Relaxed structures: P63/mmc MoTe2(0001) on Cc Cu2SiS3(010)

10 cells of MoTe2(0001) on 3 of Cu2SiS3(010), with [1-100] along [001]; the film is strained by +2.6% and +0.4% in the plane and −1.0% along its normal. The learned potential PET-MAD placed the film on the substrate, for up to three pairs of terminations. DFT then relaxed up to 6 Å on each side of the interface, with the rest of the substrate held and the rest of the film rigid, and the same atoms of each slab alone.

The interface (48 Cu, 40 Mo, 72 S, 24 Si and 80 Te atoms), relaxed in r2SCAN+rVV10:
264
Lattice="6.2664 0 0 0.339 17.8969 0 0 0 64" pbc="T T F"
S 0.128 2.327 7.667
S 4.419 8.292 7.667
S 2.443 14.258 7.667
S 2.093 5.192 7.8
S 6.384 11.158 7.8
S 4.408 17.123 7.8
Cu 5.871 0.334 8.546
Si 1.754 3.282 8.514
Cu 3.896 6.299 8.546
Si 6.045 9.248 8.514
Cu 1.92 12.265 8.546
Si 4.069 15.213 8.514
Cu 5.479 2.967 9.649
Cu 3.503 8.933 9.649
Cu 1.527 14.898 9.649
S 3.193 2.322 9.684
S 1.217 8.287 9.684
S 5.507 14.253 9.684
Cu 1.22 5.957 9.775
Cu 5.51 11.923 9.775
Cu 3.534 17.889 9.775
S 5.292 5.27 9.951
S 3.316 11.236 9.951
S 1.341 17.201 9.951
Si 0.097 0.13 11.641
Cu 2.164 2.993 11.59
Si 4.388 6.096 11.641
Cu 0.188 8.959 11.59
Si 2.412 12.062 11.641
Cu 4.479 14.924 11.59
S 6.274 2.228 11.677
S 2.293 5.309 11.747
S 4.298 8.194 11.677
S 0.317 11.275 11.747
S 2.322 14.159 11.677
S 4.607 17.241 11.747
S 5.423 5.3 13.435
S 3.447 11.265 13.435
S 1.471 17.231 13.435
Si 3.218 0.141 13.534
S 3.131 2.234 13.529
Si 1.243 6.106 13.534
S 1.156 8.199 13.529
Si 5.533 12.072 13.534
S 5.446 14.165 13.529
Cu 5.28 2.99 13.565
Cu 3.304 8.956 13.565
Cu 1.328 14.921 13.565
S 2.131 5.275 15.239
S 6.422 11.241 15.239
S 4.446 17.206 15.239
Cu 6.254 0.014 15.306
Cu 4.278 5.98 15.306
Cu 2.302 11.946 15.306
Cu 2.133 2.997 15.42
Cu 6.423 8.963 15.42
Cu 4.447 14.928 15.42
S 6.252 2.292 15.487
S 4.276 8.258 15.487
S 2.3 14.223 15.487
Cu 3.134 0.007 17.161
Si 5.364 3.124 17.193
S 5.277 5.216 17.198
Cu 1.159 5.973 17.161
Si 3.388 9.089 17.193
S 3.301 11.182 17.198
Cu 5.449 11.938 17.161
Si 1.412 15.055 17.193
S 1.325 17.148 17.198
S 3.277 2.317 17.291
S 1.302 8.283 17.291
S 5.592 14.248 17.291
S 0.144 2.317 18.969
S 4.435 8.283 18.969
S 2.459 14.248 18.969
Cu 0.001 0.007 19.099
Si 2.231 3.124 19.067
S 2.143 5.216 19.062
Cu 4.292 5.973 19.099
Si 0.255 9.089 19.067
S 6.434 11.182 19.062
Cu 2.316 11.938 19.099
Si 4.545 15.055 19.067
S 4.458 17.148 19.062
S 3.119 2.292 20.773
Cu 5.266 2.997 20.839
S 1.143 8.258 20.773
Cu 3.29 8.963 20.839
S 5.434 14.223 20.773
Cu 1.314 14.928 20.839
Cu 3.12 0.014 20.954
S 5.264 5.275 21.02
Cu 1.145 5.98 20.954
S 3.288 11.241 21.02
Cu 5.435 11.946 20.954
S 1.313 17.206 21.02
Si 0.085 0.141 22.726
S 6.264 2.234 22.731
Cu 2.146 2.99 22.695
Si 4.376 6.106 22.726
S 4.289 8.199 22.731
Cu 0.171 8.956 22.695
Si 2.4 12.072 22.726
S 2.313 14.165 22.731
Cu 4.461 14.921 22.695
S 2.289 5.3 22.824
S 0.314 11.265 22.824
S 4.604 17.231 22.824
S 5.424 5.304 24.508
S 3.447 11.266 24.504
S 1.472 17.233 24.5
Si 3.224 0.132 24.595
S 3.135 2.228 24.582
Si 1.251 6.096 24.597
S 1.168 8.193 24.574
Si 5.539 12.061 24.598
S 5.458 14.158 24.578
Cu 5.3 2.962 24.682
Cu 3.333 8.919 24.7
Cu 1.357 14.885 24.704
S 2.158 5.276 26.294
S 6.431 11.253 26.309
S 4.467 17.216 26.297
Cu 0.028 0.064 26.422
Cu 2.343 11.972 26.446
Cu 4.336 5.992 26.474
S 0.095 2.344 26.588
Cu 2.387 3.007 26.631
S 4.42 8.283 26.584
Cu 0.434 8.985 26.624
S 2.452 14.256 26.587
Cu 4.742 14.95 26.637
Si 4.847 3.268 27.706
Si 2.883 9.213 27.665
Si 0.917 15.2 27.66
Cu 2.737 0.27 27.767
Cu 0.756 6.182 27.778
Cu 5.031 12.196 27.79
S 3.169 11.136 28.41
S 1.207 17.133 28.376
S 5.16 5.185 28.453
S 3.242 2.279 28.589
S 1.298 8.202 28.555
S 5.604 14.209 28.588
Te 3.837 0.395 31.811
Te 0.738 2.201 31.781
Te 3.909 4.006 31.808
Te 0.822 5.811 31.793
Te 3.988 7.612 31.8
Te 0.884 9.419 31.864
Te 4.071 11.185 31.883
Te 0.955 12.951 31.865
Te 4.103 14.729 31.869
Te 1.011 16.498 31.864
Mo 5.922 0.436 33.585
Mo 2.823 2.217 33.565
Mo 6.006 4.014 33.559
Mo 2.904 5.815 33.568
Mo 6.068 7.597 33.584
Mo 2.977 9.383 33.614
Mo 6.191 14.739 33.639
Mo 3.099 16.541 33.623
Mo 6.143 11.187 33.655
Mo 3.026 12.964 33.651
Te 0.747 2.224 35.344
Te 3.917 4.004 35.334
Te 0.822 5.787 35.343
Te 3.844 0.446 35.365
Te 3.992 7.569 35.364
Te 0.89 9.354 35.391
Te 4.047 11.154 35.414
Te 0.948 12.961 35.43
Te 4.109 14.754 35.414
Te 1.006 16.551 35.387
Te 5.926 0.448 38.931
Te 2.826 2.238 38.931
Te 5.993 4.028 38.931
Te 2.894 5.817 38.931
Te 6.061 7.607 38.931
Te 2.962 9.397 38.931
Te 6.129 11.187 38.931
Te 3.03 12.976 38.931
Te 6.197 14.766 38.931
Te 3.097 16.556 38.931
Mo 3.838 0.44 40.712
Mo 0.739 2.23 40.712
Mo 3.906 4.02 40.712
Mo 0.807 5.809 40.712
Mo 3.974 7.599 40.712
Mo 0.874 9.389 40.712
Mo 4.042 11.178 40.712
Mo 0.942 12.968 40.712
Mo 4.109 14.758 40.712
Mo 1.01 16.547 40.712
Te 5.924 0.447 42.492
Te 2.825 2.237 42.492
Te 5.992 4.026 42.492
Te 2.893 5.816 42.492
Te 6.06 7.606 42.492
Te 2.96 9.395 42.492
Te 6.128 11.185 42.492
Te 3.028 12.975 42.492
Te 6.195 14.764 42.492
Te 3.096 16.554 42.492
Te 3.842 0.437 45.976
Te 0.743 2.226 45.976
Te 3.91 4.016 45.976
Te 0.81 5.806 45.976
Te 3.977 7.596 45.976
Te 0.878 9.385 45.976
Te 4.045 11.175 45.976
Te 0.946 12.965 45.976
Te 4.113 14.754 45.976
Te 1.014 16.544 45.976
Mo 5.928 0.444 47.756
Mo 2.829 2.233 47.756
Mo 5.996 4.023 47.756
Mo 2.896 5.813 47.756
Mo 6.063 7.602 47.756
Mo 2.964 9.392 47.756
Mo 6.131 11.182 47.756
Mo 3.032 12.971 47.756
Mo 6.199 14.761 47.756
Mo 3.1 16.551 47.756
Te 3.842 0.434 49.536
Te 0.743 2.224 49.536
Te 3.91 4.013 49.536
Te 0.811 5.803 49.536
Te 3.978 7.593 49.536
Te 0.879 9.382 49.536
Te 4.046 11.172 49.536
Te 0.947 12.962 49.536
Te 4.114 14.751 49.536
Te 1.014 16.541 49.536
Te 5.922 0.461 52.952
Te 2.822 2.251 52.952
Te 5.99 4.04 52.952
Te 2.89 5.83 52.952
Te 6.057 7.62 52.952
Te 2.958 9.41 52.952
Te 6.125 11.199 52.952
Te 3.026 12.989 52.952
Te 6.193 14.779 52.952
Te 3.094 16.568 52.952
Mo 3.832 0.451 54.727
Mo 0.733 2.241 54.727
Mo 3.9 4.03 54.727
Mo 0.801 5.82 54.727
Mo 3.968 7.61 54.727
Mo 0.869 9.4 54.727
Mo 4.036 11.189 54.727
Mo 0.936 12.979 54.727
Mo 4.103 14.769 54.727
Mo 1.004 16.558 54.727
Te 5.92 0.458 56.501
Te 2.82 2.248 56.501
Te 5.987 4.038 56.501
Te 2.888 5.828 56.501
Te 6.055 7.617 56.501
Te 2.956 9.407 56.501
Te 6.123 11.197 56.501
Te 3.024 12.986 56.501
Te 6.191 14.776 56.501
Te 3.091 16.566 56.501

The strained slab of P63/mmc MoTe2(0001) alone (40 Mo and 80 Te atoms), relaxed in r2SCAN+rVV10:
120
Lattice="6.2664 0 0 0.339 17.8969 0 0 0 38.4" pbc="T T F"
Te 3.85 0.416 6.946
Te 0.751 2.205 6.946
Te 3.918 3.995 6.946
Te 0.818 5.785 6.946
Te 3.986 7.574 6.946
Te 0.886 9.364 6.946
Te 4.053 11.154 6.946
Te 0.954 12.944 6.946
Te 4.121 14.733 6.946
Te 1.023 16.523 6.946
Mo 5.934 0.427 8.72
Mo 2.835 2.217 8.721
Mo 6.002 4.006 8.721
Mo 2.902 5.796 8.721
Mo 6.07 7.585 8.721
Mo 2.97 9.375 8.721
Mo 6.137 11.165 8.72
Mo 3.038 12.954 8.72
Mo 6.205 14.744 8.721
Mo 3.106 16.534 8.721
Te 3.85 0.42 10.496
Te 0.75 2.209 10.496
Te 3.917 3.999 10.496
Te 0.817 5.788 10.498
Te 3.984 7.577 10.497
Te 0.885 9.368 10.496
Te 4.053 11.158 10.496
Te 0.953 12.947 10.496
Te 4.12 14.736 10.496
Te 1.021 16.527 10.496
Te 5.923 0.444 13.885
Te 2.824 2.234 13.885
Te 5.991 4.023 13.885
Te 2.892 5.813 13.885
Te 6.059 7.603 13.885
Te 2.959 9.392 13.885
Te 6.126 11.182 13.885
Te 3.027 12.972 13.885
Te 6.194 14.761 13.885
Te 3.095 16.551 13.885
Mo 3.836 0.436 15.666
Mo 0.736 2.225 15.666
Mo 3.903 4.015 15.666
Mo 0.804 5.805 15.666
Mo 3.971 7.595 15.666
Mo 0.872 9.384 15.666
Mo 4.039 11.174 15.666
Mo 0.94 12.964 15.666
Mo 4.107 14.753 15.666
Mo 1.007 16.543 15.666
Te 5.922 0.443 17.445
Te 2.822 2.232 17.445
Te 5.989 4.022 17.445
Te 2.89 5.812 17.445
Te 6.057 7.601 17.445
Te 2.958 9.391 17.445
Te 6.125 11.181 17.445
Te 3.026 12.97 17.445
Te 6.193 14.76 17.445
Te 3.094 16.55 17.445
Te 3.839 0.432 20.929
Te 0.74 2.222 20.929
Te 3.907 4.012 20.929
Te 0.808 5.801 20.929
Te 3.975 7.591 20.929
Te 0.876 9.381 20.929
Te 4.043 11.171 20.929
Te 0.943 12.96 20.929
Te 4.111 14.75 20.929
Te 1.011 16.54 20.929
Mo 5.925 0.439 22.709
Mo 2.826 2.229 22.709
Mo 5.993 4.018 22.709
Mo 2.894 5.808 22.709
Mo 6.061 7.598 22.709
Mo 2.962 9.387 22.709
Mo 6.129 11.177 22.709
Mo 3.029 12.967 22.709
Mo 6.197 14.757 22.709
Mo 3.097 16.546 22.709
Te 3.84 0.43 24.489
Te 0.741 2.219 24.489
Te 3.908 4.009 24.489
Te 0.808 5.798 24.489
Te 3.975 7.588 24.489
Te 0.876 9.378 24.489
Te 4.043 11.168 24.489
Te 0.944 12.957 24.489
Te 4.111 14.747 24.489
Te 1.012 16.537 24.489
Te 5.919 0.457 27.905
Te 2.82 2.246 27.905
Te 5.987 4.036 27.905
Te 2.888 5.826 27.905
Te 6.055 7.615 27.905
Te 2.955 9.405 27.905
Te 6.123 11.195 27.905
Te 3.023 12.985 27.905
Te 6.19 14.774 27.905
Te 3.091 16.564 27.905
Mo 3.83 0.447 29.681
Mo 0.731 2.236 29.681
Mo 3.898 4.026 29.681
Mo 0.798 5.816 29.681
Mo 3.965 7.606 29.681
Mo 0.866 9.395 29.681
Mo 4.033 11.185 29.681
Mo 0.934 12.975 29.681
Mo 4.101 14.764 29.681
Mo 1.002 16.554 29.681
Te 5.917 0.454 31.454
Te 2.818 2.244 31.454
Te 5.985 4.033 31.454
Te 2.885 5.823 31.454
Te 6.053 7.613 31.454
Te 2.953 9.403 31.454
Te 6.12 11.192 31.454
Te 3.021 12.982 31.454
Te 6.188 14.771 31.454
Te 3.089 16.561 31.454
